Relaxed point defects in OsMo5Si12 (C2/m)

Each is one defect in a periodic cell, named by the atoms that it adds and removes. Nearby atoms may have rearranged, and its site needn't be the most stable one. Unless it was free, the lattice is the bulk crystal's, which may come from another functional.

One interstitial H atom (HMo10Os2Si24), relaxed in r2SCAN with the lattice free:
37
Lattice="0 9.6342 0 1.8044 14.4512 5.9208 4.8358 -28.9025 -11.8485" pbc="T T T"
Si 5.412 -20.904 -9.913
Si 5.412 -17.684 -9.913
Si 6.012 -19.294 -7.946
Si 4.215 -11.304 -6.964
Si 4.215 -8.015 -6.964
Si 4.205 -14.477 -6.926
Os 6.622 -14.477 -5.953
Mo 6.624 -11.246 -5.958
Mo 6.624 -8.074 -5.958
Si 4.845 -9.66 -5.117
Si 4.811 -6.46 -4.965
Si 4.811 -3.225 -4.965
Si 2.976 -8.026 -3.983
Si 3.019 -4.843 -3.974
Si 2.976 -1.659 -3.983
H 4.612 -0.025 -3.359
Mo 5.418 -4.843 -2.999
Mo 5.421 -1.631 -2.999
Mo 5.421 1.58 -2.999
Si 3.618 -3.238 -2
Si 3.618 3.187 -2
Si 3.506 -0.025 -1.902
Si 1.786 -1.663 -1.013
Si 1.786 1.612 -1.013
Si 1.772 4.792 -1.027
Mo 4.207 1.558 -0.034
Os 4.223 4.792 -0.032
Mo 4.207 8.025 -0.034
Si 2.398 3.175 0.957
Si 2.398 6.409 0.957
Si 2.415 9.609 0.97
Si 0.624 4.792 1.938
Mo 2.999 8.009 2.929
Mo 2.999 11.208 2.929
Mo 3.005 14.426 2.933
Si 1.208 12.818 3.917
Si 1.208 16.034 3.917
